Relaxed structures from a DFT study of the etch step (*N)2(*NH)SiF + HF(g) + NH3(g) → (*N)(*NH)SiF2 + *NH + NH3(g) (HF breaking the Si-N back bond (to *N), with NH3 as the proton's relay) on β-Si3N4(0001) with 6.0 OH and 6.0 NH per nm²

They can include metastable forms, forms that only their symmetry keeps from distorting, and reference structures, such as a clean host or a free molecule. Many lattices were held, and may come from another functional. Learned potentials proposed many of the starting structures, and made any amorphous part.

A slab (2 F, 39 H, 61 N, 8 O and 45 Si atoms), relaxed in r2SCAN+rVV10 with the first 60 atoms held:
155
Lattice="13.1581 0 0 -6.5791 11.3953 0 0 0 25" pbc="T T F"
H 10.907 0.976 6
H 6.859 1.361 6
H 1.971 1.461 6
H 4.328 4.775 6
H 0.28 5.159 6
H 8.55 5.26 6
H -2.251 8.573 6
H 6.859 8.958 6
H 1.971 9.058 6
H 4.546 1.866 6.36
H -0.657 2.727 6.36
H 9.269 3.005 6.359
H -2.033 5.664 6.36
H 5.922 6.525 6.36
H 2.689 6.803 6.359
H 4.546 9.463 6.36
H -0.657 10.323 6.36
H -3.89 10.602 6.359
N 8.772 0 7.197
Si 10.487 0.212 7.197
Si 7.731 1.379 7.197
Si 1.52 2.207 7.197
N -0.203 2.392 7.197
N 4.609 2.426 7.197
N 8.752 2.779 7.197
N 2.193 3.798 7.197
Si 3.908 4.011 7.197
Si 1.152 5.177 7.197
Si 8.099 6.006 7.197
N -1.97 6.225 7.197
N 6.376 6.191 7.197
N 2.173 6.577 7.197
N -4.386 7.597 7.197
Si -2.672 7.809 7.197
Si 7.731 8.975 7.197
Si 1.52 9.804 7.197
N -0.203 9.989 7.197
N 4.609 10.023 7.197
N -4.406 10.375 7.197
N 4.386 0 8.649
N 10.985 1.02 8.649
N 1.97 1.372 8.649
N 6.783 1.406 8.649
Si 5.059 1.591 8.649
Si -1.152 2.42 8.649
Si 9.251 3.586 8.649
N -2.193 3.799 8.649
N 4.406 4.818 8.649
N 0.203 5.205 8.649
N 8.549 5.171 8.649
Si -1.52 5.389 8.649
Si 5.427 6.218 8.649
Si 2.672 7.384 8.649
N 4.386 7.597 8.649
N -2.173 8.617 8.649
N 1.97 8.969 8.649
N 6.782 9.003 8.649
Si 5.059 9.188 8.649
Si -1.152 10.017 8.649
Si -3.908 11.183 8.649
Si 10.487 0.197 10.098
Si 7.741 1.389 10.095
Si 1.511 2.217 10.087
N -0.216 2.391 10.1
N 4.615 2.415 10.096
N 8.765 2.79 10.097
N 2.193 3.808 10.122
Si 3.915 4.002 10.097
Si 1.159 5.196 10.098
Si 8.085 6.007 10.098
N -1.965 6.203 10.102
N 6.358 6.195 10.1
N 2.188 6.592 10.1
N -4.383 7.594 10.116
Si -2.663 7.794 10.101
Si 7.739 8.982 10.099
Si 1.5 9.805 10.096
N -0.225 9.993 10.101
N 4.618 10.008 10.102
N -4.398 10.389 10.1
N 2.188 11.392 10.109
N 10.968 1.002 11.545
N 1.998 1.401 11.528
N 6.797 1.431 11.542
N 4.415 4.802 11.549
N 8.522 5.169 11.548
N 1.938 8.97 11.546
N 6.8 8.996 11.547
Si 5.08 1.586 11.553
Si -1.164 2.386 11.563
Si 9.246 3.598 11.562
N 0.217 5.228 11.551
Si -1.507 5.377 11.566
Si 5.416 6.216 11.563
Si 2.668 7.409 11.562
N -2.16 8.587 11.552
Si 5.086 9.198 11.575
Si -1.168 10 11.567
Si -3.914 11.198 11.562
N 4.387 0.002 11.661
N 10.969 3.787 11.665
N 4.386 7.607 11.67
N -0.131 2.363 12.931
N -4.445 10.346 12.937
Si 10.468 0.238 13.027
Si 7.73 1.356 13.006
Si 1.547 2.228 12.962
N 4.575 2.455 12.958
N 8.751 2.736 12.97
Si 3.898 4.03 13.011
Si 1.147 5.159 13.01
Si 8.115 6.014 13.014
N -2.014 6.234 12.976
N 6.407 6.215 12.976
N 2.18 6.529 12.964
Si -2.691 7.823 13.025
Si 7.735 8.961 13.016
Si 1.536 9.816 13.01
N -0.17 10.012 12.97
N 4.588 10.071 12.975
N 8.771 7.591 13.134
N 2.183 11.393 13.111
N 2.197 3.805 13.163
H 4.166 1.821 13.641
H 9.525 2.631 13.63
H -2.51 5.613 13.619
H 2.949 6.444 13.63
H 6.112 6.946 13.626
H -0.478 10.722 13.636
H 4.192 9.444 13.675
H -0.598 2.694 13.767
H -3.914 10.541 13.78
F 2.105 1.413 14.228
H 8.461 4.22 14.208
H 5.268 5.215 14.233
H -0.592 5.748 14.198
H 1.865 8.037 14.237
H -1.3 8.983 14.243
O 10.835 1.163 14.305
O 6.75 1.322 14.316
H 6.055 1.996 14.253
O 4.357 4.879 14.33
O 0.178 5.159 14.335
O 8.637 5.173 14.313
O -2.211 8.656 14.339
O 6.785 8.891 14.344
O 2.057 8.986 14.317
H 6.199 9.653 14.44
H 11.64 1.014 14.864
F -0.286 0.902 15.813
H 0.534 3.819 15.786
H 0.176 1.836 16.061
H 1.785 2.918 16.344
N 0.778 3.032 16.394
H 0.541 3.291 17.346

A slab (2 F, 39 H, 61 N, 8 O and 45 Si atoms), relaxed in r2SCAN+rVV10 with the first 60 atoms held:
155
Lattice="13.1581 0 0 -6.5791 11.3953 0 0 0 25" pbc="T T F"
H 10.907 0.976 6
H 6.859 1.361 6
H 1.971 1.461 6
H 4.328 4.775 6
H 0.28 5.159 6
H 8.55 5.26 6
H -2.251 8.573 6
H 6.859 8.958 6
H 1.971 9.058 6
H 4.546 1.866 6.36
H -0.657 2.727 6.36
H 9.269 3.005 6.359
H -2.033 5.664 6.36
H 5.922 6.525 6.36
H 2.689 6.803 6.359
H 4.546 9.463 6.36
H -0.657 10.323 6.36
H -3.89 10.602 6.359
N 8.772 0 7.197
Si 10.487 0.212 7.197
Si 7.731 1.379 7.197
Si 1.52 2.207 7.197
N -0.203 2.392 7.197
N 4.609 2.426 7.197
N 8.752 2.779 7.197
N 2.193 3.798 7.197
Si 3.908 4.011 7.197
Si 1.152 5.177 7.197
Si 8.099 6.006 7.197
N -1.97 6.225 7.197
N 6.376 6.191 7.197
N 2.173 6.577 7.197
N -4.386 7.597 7.197
Si -2.672 7.809 7.197
Si 7.731 8.975 7.197
Si 1.52 9.804 7.197
N -0.203 9.989 7.197
N 4.609 10.023 7.197
N -4.406 10.375 7.197
N 4.386 0 8.649
N 10.985 1.02 8.649
N 1.97 1.372 8.649
N 6.783 1.406 8.649
Si 5.059 1.591 8.649
Si -1.152 2.42 8.649
Si 9.251 3.586 8.649
N -2.193 3.799 8.649
N 4.406 4.818 8.649
N 0.203 5.205 8.649
N 8.549 5.171 8.649
Si -1.52 5.389 8.649
Si 5.427 6.218 8.649
Si 2.672 7.384 8.649
N 4.386 7.597 8.649
N -2.173 8.617 8.649
N 1.97 8.969 8.649
N 6.782 9.003 8.649
Si 5.059 9.188 8.649
Si -1.152 10.017 8.649
Si -3.908 11.183 8.649
Si 10.488 0.193 10.092
Si 7.744 1.383 10.091
Si 1.509 2.195 10.141
N -0.219 2.393 10.088
N 4.623 2.417 10.095
N 8.768 2.783 10.094
N 2.195 3.797 10.129
Si 3.91 3.997 10.091
Si 1.164 5.181 10.091
Si 8.089 6.008 10.097
N -1.964 6.203 10.102
N 6.363 6.192 10.097
N 2.185 6.586 10.093
N -4.38 7.596 10.119
Si -2.66 7.796 10.102
Si 7.747 8.993 10.096
Si 1.494 9.803 10.095
N -0.229 9.994 10.104
N 4.616 10.004 10.098
N -4.4 10.403 10.109
N 2.191 11.386 10.113
N 10.979 0.987 11.542
N 6.81 1.412 11.541
Si 5.09 1.587 11.549
Si -1.158 2.383 11.541
N 4.411 4.81 11.539
N 0.222 5.22 11.548
N 8.519 5.159 11.546
Si 2.67 7.406 11.543
N 1.935 8.967 11.545
N 6.797 8.977 11.536
N 1.927 1.411 11.617
Si 9.251 3.592 11.554
Si -1.504 5.372 11.56
Si 5.42 6.211 11.554
N -2.157 8.582 11.557
Si 5.088 9.181 11.555
Si -1.184 10.011 11.568
Si -3.945 11.235 11.591
N 4.375 0.014 11.665
N 10.97 3.784 11.653
N 4.387 7.598 11.656
N -0.172 2.382 12.928
N 2.203 6.52 12.947
N -4.436 10.288 12.926
Si 10.475 0.21 13.01
Si 7.739 1.346 13.007
N 4.655 2.483 12.957
N 8.771 2.718 12.962
Si 3.904 4.013 12.981
Si 1.172 5.142 12.987
Si 8.109 5.987 13.017
N -2.003 6.225 12.976
N 6.397 6.194 12.982
Si -2.692 7.814 13.025
Si 7.733 8.926 13.003
Si 1.527 9.808 13.011
N -0.175 10.021 12.97
N 4.579 10.035 12.964
N 8.77 7.56 13.148
N 2.197 11.381 13.147
Si 1.511 2.19 13.244
N 2.218 3.796 13.192
H 4.166 1.843 13.582
H 9.55 2.616 13.614
H -2.501 5.603 13.617
H 3.004 6.418 13.569
H 6.127 6.956 13.611
H 4.113 9.41 13.624
H -0.476 10.74 13.631
H -0.588 2.95 13.661
H -3.913 10.491 13.77
F 2.581 1.198 14.02
H -0.569 5.811 14.134
H 1.883 7.989 14.136
H 6.029 1.969 14.183
H 8.457 4.181 14.191
H 5.26 5.227 14.228
H -1.305 8.994 14.221
H 6.043 9.536 14.243
O 10.914 1.062 14.336
O 6.757 1.332 14.314
O 4.351 4.874 14.331
O 8.618 5.135 14.315
O 0.207 5.235 14.322
O -2.202 8.636 14.343
O 2.041 8.939 14.299
O 6.743 8.864 14.308
H 11.856 1.289 14.356
F 0.963 2.403 15.001
H 3.024 4.556 15.708
H 1.732 3.419 15.763
H 1.417 5.026 15.828
N 2.118 4.345 16.154
H 2.193 4.341 17.165

A slab (2 F, 39 H, 61 N, 8 O and 45 Si atoms), relaxed in r2SCAN+rVV10 with the first 60 atoms held:
155
Lattice="13.1581 0 0 -6.5791 11.3953 0 0 0 25" pbc="T T F"
H 10.907 0.976 6
H 6.859 1.361 6
H 1.971 1.461 6
H 4.328 4.775 6
H 0.28 5.159 6
H 8.55 5.26 6
H -2.251 8.573 6
H 6.859 8.958 6
H 1.971 9.058 6
H 4.546 1.866 6.36
H -0.657 2.727 6.36
H 9.269 3.005 6.359
H -2.033 5.664 6.36
H 5.922 6.525 6.36
H 2.689 6.803 6.359
H 4.546 9.463 6.36
H -0.657 10.323 6.36
H -3.89 10.602 6.359
N 8.772 0 7.197
Si 10.487 0.212 7.197
Si 7.731 1.379 7.197
Si 1.52 2.207 7.197
N -0.203 2.392 7.197
N 4.609 2.426 7.197
N 8.752 2.779 7.197
N 2.193 3.798 7.197
Si 3.908 4.011 7.197
Si 1.152 5.177 7.197
Si 8.099 6.006 7.197
N -1.97 6.225 7.197
N 6.376 6.191 7.197
N 2.173 6.577 7.197
N -4.386 7.597 7.197
Si -2.672 7.809 7.197
Si 7.731 8.975 7.197
Si 1.52 9.804 7.197
N -0.203 9.989 7.197
N 4.609 10.023 7.197
N -4.406 10.375 7.197
N 4.386 0 8.649
N 10.985 1.02 8.649
N 1.97 1.372 8.649
N 6.783 1.406 8.649
Si 5.059 1.591 8.649
Si -1.152 2.42 8.649
Si 9.251 3.586 8.649
N -2.193 3.799 8.649
N 4.406 4.818 8.649
N 0.203 5.205 8.649
N 8.549 5.171 8.649
Si -1.52 5.389 8.649
Si 5.427 6.218 8.649
Si 2.672 7.384 8.649
N 4.386 7.597 8.649
N -2.173 8.617 8.649
N 1.97 8.969 8.649
N 6.782 9.003 8.649
Si 5.059 9.188 8.649
Si -1.152 10.017 8.649
Si -3.908 11.183 8.649
N 8.775 0.011 10.116
Si 10.498 0.202 10.102
Si 7.74 1.397 10.096
Si 1.489 2.188 10.135
N -0.233 2.41 10.108
N 4.602 2.409 10.093
N 8.761 2.797 10.097
Si 3.909 3.998 10.106
Si 1.16 5.185 10.107
Si 8.079 6.004 10.097
N -1.96 6.212 10.094
N 6.355 6.194 10.098
N 2.191 6.586 10.098
N 8.774 7.586 10.124
Si -2.664 7.796 10.096
Si 7.74 8.971 10.095
Si 1.51 9.819 10.089
N -0.212 9.996 10.089
N 4.624 10.013 10.1
N -4.356 10.337 10.068
N 2.189 3.781 10.177
N 6.795 1.452 11.544
Si 5.077 1.589 11.548
Si 2.673 7.437 11.543
N -2.136 8.577 11.545
N 1.94 8.993 11.537
Si -3.855 11.12 11.522
N 10.991 1.008 11.554
N 1.866 1.237 11.555
Si -1.213 2.448 11.554
Si 9.223 3.615 11.56
N 10.938 3.832 11.638
N 4.408 4.8 11.56
N 0.227 5.244 11.563
N 8.499 5.175 11.551
Si -1.499 5.402 11.558
Si 5.411 6.214 11.56
N 4.393 7.61 11.645
N 6.814 9.035 11.555
Si 5.089 9.2 11.573
Si -1.145 9.991 11.552
N -2.163 11.392 11.619
N 4.516 2.42 12.946
N -4.269 10.244 12.916
Si 10.455 0.229 13.023
Si 1.048 1.41 13.044
Si 7.716 1.376 13.016
N -0.233 2.508 12.967
N 8.749 2.747 12.97
Si 3.913 4.028 13.04
Si 1.168 5.233 13.031
Si 8.11 6.017 13.019
N -2.018 6.235 12.971
N 6.411 6.241 12.964
N 2.177 6.616 12.964
Si -2.683 7.822 13.019
Si 7.764 8.961 13.019
Si 1.535 9.831 13.01
N -0.168 10.021 12.964
N 4.508 10.032 12.957
N 8.753 0.018 13.137
N -4.376 7.583 13.15
N 2.23 3.933 13.348
F 0.146 0.115 13.361
H 3.951 1.801 13.525
H -0.259 3.36 13.516
H 9.531 2.625 13.618
H -2.524 5.611 13.603
H 2.973 6.484 13.59
H 6.107 6.962 13.62
H 4.054 9.404 13.619
H -0.476 10.742 13.619
H -3.577 10.264 13.659
H -0.628 5.792 14.148
H 11.709 1.573 14.219
H 5.942 1.938 14.163
H 8.45 4.214 14.208
H 5.419 5.155 14.183
H 1.877 8.05 14.208
H -1.274 8.978 14.227
O 10.846 1.138 14.323
O 6.709 1.348 14.299
F 2.002 1.412 14.316
O 4.512 4.832 14.337
O 0.147 5.217 14.313
O 8.621 5.168 14.316
O -2.187 8.656 14.331
O 6.782 8.913 14.321
O 2.043 9.004 14.323
H 6.107 9.608 14.299
H 2.13 3.696 14.366
N 2.148 3.747 16.252
H 3.026 4.21 16.46
H 1.398 4.387 16.493
H 2.072 2.94 16.861

A slab (2 F, 39 H, 61 N, 8 O and 45 Si atoms), relaxed in r2SCAN+rVV10 with the first 60 atoms held:
155
Lattice="13.1581 0 0 -6.5791 11.3953 0 0 0 25" pbc="T T F"
H 10.907 0.976 6
H 6.859 1.361 6
H 1.971 1.461 6
H 4.328 4.775 6
H 0.28 5.159 6
H 8.55 5.26 6
H -2.251 8.573 6
H 6.859 8.958 6
H 1.971 9.058 6
H 4.546 1.866 6.36
H -0.657 2.727 6.36
H 9.269 3.005 6.359
H -2.033 5.664 6.36
H 5.922 6.525 6.36
H 2.689 6.803 6.359
H 4.546 9.463 6.36
H -0.657 10.323 6.36
H -3.89 10.602 6.359
N 8.772 0 7.197
Si 10.487 0.212 7.197
Si 7.731 1.379 7.197
Si 1.52 2.207 7.197
N -0.203 2.392 7.197
N 4.609 2.426 7.197
N 8.752 2.779 7.197
N 2.193 3.798 7.197
Si 3.908 4.011 7.197
Si 1.152 5.177 7.197
Si 8.099 6.006 7.197
N -1.97 6.225 7.197
N 6.376 6.191 7.197
N 2.173 6.577 7.197
N -4.386 7.597 7.197
Si -2.672 7.809 7.197
Si 7.731 8.975 7.197
Si 1.52 9.804 7.197
N -0.203 9.989 7.197
N 4.609 10.023 7.197
N -4.406 10.375 7.197
N 4.386 0 8.649
N 10.985 1.02 8.649
N 1.97 1.372 8.649
N 6.783 1.406 8.649
Si 5.059 1.591 8.649
Si -1.152 2.42 8.649
Si 9.251 3.586 8.649
N -2.193 3.799 8.649
N 4.406 4.818 8.649
N 0.203 5.205 8.649
N 8.549 5.171 8.649
Si -1.52 5.389 8.649
Si 5.427 6.218 8.649
Si 2.672 7.384 8.649
N 4.386 7.597 8.649
N -2.173 8.617 8.649
N 1.97 8.969 8.649
N 6.782 9.003 8.649
Si 5.059 9.188 8.649
Si -1.152 10.017 8.649
Si -3.908 11.183 8.649
Si 10.485 0.2 10.098
Si 7.741 1.389 10.095
Si 1.51 2.216 10.089
N -0.218 2.388 10.103
N 4.613 2.412 10.096
N 8.764 2.791 10.099
N 2.193 3.804 10.118
Si 3.914 4 10.096
Si 1.159 5.195 10.1
Si 8.086 6.006 10.098
N -1.964 6.203 10.102
N 6.36 6.196 10.098
N 2.189 6.59 10.099
N -4.384 7.595 10.117
Si -2.664 7.792 10.097
Si 7.738 8.983 10.099
Si 1.501 9.804 10.097
N -0.224 9.995 10.1
N 4.616 10.01 10.1
N -4.399 10.391 10.098
N 2.187 11.392 10.109
N 10.957 1.01 11.546
N 1.99 1.397 11.537
N 6.797 1.43 11.544
N 4.42 4.798 11.545
N 8.522 5.169 11.548
N -2.163 8.591 11.548
N 1.934 8.966 11.546
N 6.796 9.008 11.547
Si 5.079 1.586 11.554
Si -1.165 2.388 11.569
Si 9.249 3.599 11.564
N 0.221 5.227 11.553
Si -1.5 5.38 11.569
Si 5.415 6.214 11.559
Si 2.667 7.405 11.563
Si 5.077 9.196 11.57
Si -1.165 10.001 11.564
Si -3.916 11.199 11.56
N 4.385 0 11.667
N -2.188 3.792 11.667
N 4.386 7.603 11.661
N -0.136 2.364 12.937
N -4.426 10.337 12.947
Si 10.464 0.229 13.02
Si 7.731 1.355 13.009
Si 1.539 2.242 12.964
N 4.574 2.455 12.959
N 8.755 2.733 12.974
Si 3.897 4.033 13.01
Si 1.143 5.16 13.024
Si 8.114 6.016 13.011
N -2.012 6.247 12.971
N 6.408 6.218 12.97
N 2.182 6.528 12.964
Si -2.697 7.822 13.011
Si 7.723 8.962 13.013
Si 1.537 9.808 13.013
N -0.174 10.007 12.974
N 4.572 10.066 12.954
N 2.201 3.806 13.144
N 8.768 7.596 13.128
N 2.177 11.39 13.115
H 4.164 1.824 13.642
H 9.521 2.646 13.644
H -2.474 5.624 13.636
H 2.946 6.449 13.636
H 6.108 6.942 13.626
H -0.466 10.739 13.624
H 4.275 9.457 13.712
H -3.709 10.35 13.667
H -0.604 2.665 13.786
H 6.053 2.005 14.242
H 8.452 4.235 14.234
H 5.275 5.216 14.22
H 1.854 8.031 14.245
H -1.33 9.014 14.226
O 10.894 1.133 14.305
O 6.744 1.326 14.315
F 2.068 1.425 14.255
O 4.365 4.883 14.322
O 0.189 5.147 14.343
O 8.633 5.187 14.32
H -0.552 5.769 14.257
O -2.245 8.692 14.325
O 2.039 8.981 14.327
O 6.802 8.867 14.355
H 6.278 9.646 14.635
H 11.516 0.679 14.919
H 2.103 0.061 15.722
F 5.872 10.971 15.708
H -4.676 9.853 16.083
H -6.192 10.922 16.065
N -4.964 10.799 16.325
H -4.72 10.984 17.291

A slab (2 F, 39 H, 61 N, 8 O and 45 Si atoms), relaxed in r2SCAN+rVV10 with the first 60 atoms held:
155
Lattice="13.1581 0 0 -6.5791 11.3953 0 0 0 25" pbc="T T F"
H 10.907 0.976 6
H 6.859 1.361 6
H 1.971 1.461 6
H 4.328 4.775 6
H 0.28 5.159 6
H 8.55 5.26 6
H -2.251 8.573 6
H 6.859 8.958 6
H 1.971 9.058 6
H 4.546 1.866 6.36
H -0.657 2.727 6.36
H 9.269 3.005 6.359
H -2.033 5.664 6.36
H 5.922 6.525 6.36
H 2.689 6.803 6.359
H 4.546 9.463 6.36
H -0.657 10.323 6.36
H -3.89 10.602 6.359
N 8.772 0 7.197
Si 10.487 0.212 7.197
Si 7.731 1.379 7.197
Si 1.52 2.207 7.197
N -0.203 2.392 7.197
N 4.609 2.426 7.197
N 8.752 2.779 7.197
N 2.193 3.798 7.197
Si 3.908 4.011 7.197
Si 1.152 5.177 7.197
Si 8.099 6.006 7.197
N -1.97 6.225 7.197
N 6.376 6.191 7.197
N 2.173 6.577 7.197
N -4.386 7.597 7.197
Si -2.672 7.809 7.197
Si 7.731 8.975 7.197
Si 1.52 9.804 7.197
N -0.203 9.989 7.197
N 4.609 10.023 7.197
N -4.406 10.375 7.197
N 4.386 0 8.649
N 10.985 1.02 8.649
N 1.97 1.372 8.649
N 6.783 1.406 8.649
Si 5.059 1.591 8.649
Si -1.152 2.42 8.649
Si 9.251 3.586 8.649
N -2.193 3.799 8.649
N 4.406 4.818 8.649
N 0.203 5.205 8.649
N 8.549 5.171 8.649
Si -1.52 5.389 8.649
Si 5.427 6.218 8.649
Si 2.672 7.384 8.649
N 4.386 7.597 8.649
N -2.173 8.617 8.649
N 1.97 8.969 8.649
N 6.782 9.003 8.649
Si 5.059 9.188 8.649
Si -1.152 10.017 8.649
Si -3.908 11.183 8.649
Si 10.487 0.198 10.098
Si 7.741 1.389 10.095
Si 1.511 2.217 10.087
N -0.216 2.391 10.101
N 4.615 2.415 10.096
N 8.765 2.79 10.097
N 2.193 3.808 10.122
Si 3.915 4.002 10.097
Si 1.16 5.196 10.098
Si 8.086 6.007 10.098
N -1.965 6.203 10.101
N 6.358 6.194 10.1
N 2.188 6.592 10.1
N -4.383 7.594 10.116
Si -2.663 7.794 10.1
Si 7.739 8.982 10.099
Si 1.5 9.805 10.096
N -0.224 9.993 10.101
N 4.618 10.008 10.103
N -4.398 10.389 10.1
N 2.188 11.392 10.109
N 10.969 1.002 11.545
N 1.997 1.401 11.528
N 6.797 1.43 11.542
N 4.415 4.802 11.549
N 8.523 5.17 11.548
N 1.938 8.97 11.545
N 6.799 8.997 11.546
Si 5.08 1.585 11.553
Si -1.164 2.386 11.564
Si 9.246 3.598 11.562
N 0.217 5.228 11.551
Si -1.507 5.377 11.566
Si 5.417 6.216 11.563
Si 2.668 7.409 11.562
N -2.161 8.587 11.552
Si 5.086 9.198 11.575
Si -1.168 10 11.567
Si -3.914 11.198 11.562
N 4.387 0.001 11.661
N 10.969 3.787 11.665
N 4.387 7.607 11.67
N -0.131 2.364 12.932
N -4.446 10.346 12.937
Si 10.468 0.238 13.028
Si 7.73 1.355 13.006
Si 1.547 2.228 12.962
N 4.574 2.453 12.958
N 8.75 2.735 12.97
Si 3.898 4.029 13.012
Si 1.148 5.16 13.009
Si 8.115 6.014 13.014
N -2.013 6.235 12.975
N 6.408 6.214 12.976
N 2.182 6.528 12.963
Si -2.691 7.824 13.025
Si 7.734 8.961 13.016
Si 1.536 9.815 13.01
N -0.17 10.012 12.97
N 4.588 10.07 12.976
N 8.771 7.592 13.134
N 2.184 11.392 13.111
N 2.197 3.805 13.164
H 4.163 1.82 13.641
H 9.525 2.629 13.63
H -2.509 5.615 13.619
H 2.95 6.444 13.63
H 6.114 6.945 13.627
H -0.477 10.723 13.635
H 4.188 9.443 13.674
H -0.597 2.694 13.769
H -3.913 10.54 13.779
F 2.104 1.413 14.228
H 8.461 4.222 14.212
H 5.269 5.214 14.233
H -0.592 5.752 14.194
H 1.865 8.036 14.237
H -1.3 8.984 14.242
O 10.833 1.164 14.304
O 6.75 1.32 14.316
H 6.052 1.993 14.252
O 4.359 4.878 14.33
O 0.178 5.163 14.333
O 8.638 5.175 14.314
O -2.21 8.657 14.339
O 6.783 8.89 14.342
O 2.056 8.985 14.317
H 6.19 9.648 14.433
H 11.639 1.03 14.867
F -0.296 0.95 15.826
H 0.552 3.849 15.786
H 0.184 1.879 16.071
H 1.81 2.939 16.318
N 0.804 3.062 16.392
H 0.593 3.326 17.349

A slab (2 F, 39 H, 61 N, 8 O and 45 Si atoms), relaxed in r2SCAN+rVV10 with the first 60 atoms held:
155
Lattice="13.1581 0 0 -6.5791 11.3953 0 0 0 25" pbc="T T F"
H 10.907 0.976 6
H 6.859 1.361 6
H 1.971 1.461 6
H 4.328 4.775 6
H 0.28 5.159 6
H 8.55 5.26 6
H -2.251 8.573 6
H 6.859 8.958 6
H 1.971 9.058 6
H 4.546 1.866 6.36
H -0.657 2.727 6.36
H 9.269 3.005 6.359
H -2.033 5.664 6.36
H 5.922 6.525 6.36
H 2.689 6.803 6.359
H 4.546 9.463 6.36
H -0.657 10.323 6.36
H -3.89 10.602 6.359
N 8.772 0 7.197
Si 10.487 0.212 7.197
Si 7.731 1.379 7.197
Si 1.52 2.207 7.197
N -0.203 2.392 7.197
N 4.609 2.426 7.197
N 8.752 2.779 7.197
N 2.193 3.798 7.197
Si 3.908 4.011 7.197
Si 1.152 5.177 7.197
Si 8.099 6.006 7.197
N -1.97 6.225 7.197
N 6.376 6.191 7.197
N 2.173 6.577 7.197
N -4.386 7.597 7.197
Si -2.672 7.809 7.197
Si 7.731 8.975 7.197
Si 1.52 9.804 7.197
N -0.203 9.989 7.197
N 4.609 10.023 7.197
N -4.406 10.375 7.197
N 4.386 0 8.649
N 10.985 1.02 8.649
N 1.97 1.372 8.649
N 6.783 1.406 8.649
Si 5.059 1.591 8.649
Si -1.152 2.42 8.649
Si 9.251 3.586 8.649
N -2.193 3.799 8.649
N 4.406 4.818 8.649
N 0.203 5.205 8.649
N 8.549 5.171 8.649
Si -1.52 5.389 8.649
Si 5.427 6.218 8.649
Si 2.672 7.384 8.649
N 4.386 7.597 8.649
N -2.173 8.617 8.649
N 1.97 8.969 8.649
N 6.782 9.003 8.649
Si 5.059 9.188 8.649
Si -1.152 10.017 8.649
Si -3.908 11.183 8.649
Si 10.483 0.203 10.099
Si 7.74 1.389 10.095
Si 1.51 2.216 10.088
N -0.216 2.391 10.101
N 4.613 2.413 10.096
N 8.762 2.793 10.097
N 2.193 3.806 10.123
Si 3.914 4 10.096
Si 1.161 5.197 10.097
Si 8.088 6.005 10.097
N -1.963 6.204 10.102
N 6.361 6.191 10.097
N 2.19 6.592 10.101
N -4.38 7.593 10.119
Si -2.66 7.794 10.1
Si 7.739 8.978 10.099
Si 1.502 9.805 10.099
N -0.224 9.993 10.099
N 4.619 10.013 10.101
N -4.401 10.388 10.101
N 2.186 11.392 10.107
N 10.946 1.021 11.54
N 1.995 1.398 11.53
N 6.796 1.434 11.543
N 4.418 4.797 11.548
N 8.529 5.171 11.547
N 1.942 8.972 11.548
Si 5.079 1.584 11.553
Si -1.167 2.387 11.563
Si 9.249 3.597 11.562
N 0.221 5.228 11.552
Si -1.502 5.378 11.565
Si 5.416 6.213 11.557
Si 2.673 7.412 11.563
N -2.156 8.588 11.551
N 6.798 8.978 11.551
Si 5.079 9.202 11.572
Si -1.161 10.002 11.567
Si -3.914 11.196 11.562
N 4.386 0 11.662
N -2.188 3.792 11.665
N 4.392 7.604 11.661
N -0.135 2.365 12.931
N 4.597 10.096 12.938
N -4.439 10.336 12.94
Si 10.473 0.24 13.028
Si 7.73 1.358 13.009
Si 1.542 2.226 12.964
N 4.569 2.45 12.959
N 8.749 2.743 12.975
Si 3.897 4.027 13.011
Si 1.152 5.162 13.01
Si 8.12 6.013 13.009
N -2.004 6.237 12.977
N 6.412 6.209 12.969
N 2.187 6.527 12.96
Si -2.68 7.825 13.022
Si 7.734 8.957 13.003
Si 1.551 9.816 13.02
N -0.162 10.015 12.967
N 8.764 0.005 13.115
N -4.377 7.592 13.145
N 2.196 3.803 13.167
H 4.152 1.815 13.636
H 9.526 2.628 13.629
H -2.502 5.617 13.619
H 2.95 6.46 13.634
H 6.111 6.942 13.613
H -0.466 10.73 13.629
H -0.602 2.687 13.771
H 4.646 9.571 13.803
H -3.869 10.51 13.762
F 2.095 1.408 14.23
H 6.041 1.996 14.235
H 8.466 4.224 14.209
H 5.277 5.208 14.216
H -0.586 5.762 14.19
H -1.299 9 14.235
O 10.842 1.156 14.312
O 6.744 1.33 14.315
O 4.367 4.874 14.328
O 0.184 5.173 14.334
O 8.634 5.179 14.318
H 1.838 8.038 14.252
O -2.207 8.664 14.338
O 6.698 8.895 14.285
O 2.024 8.986 14.339
H 11.641 1.022 14.878
H 7.117 8.85 15.15
H 0.588 3.902 15.8
F -0.31 1.012 15.923
H 0.189 1.923 16.123
H 1.861 2.973 16.252
N 0.866 3.117 16.396
H 0.729 3.396 17.362
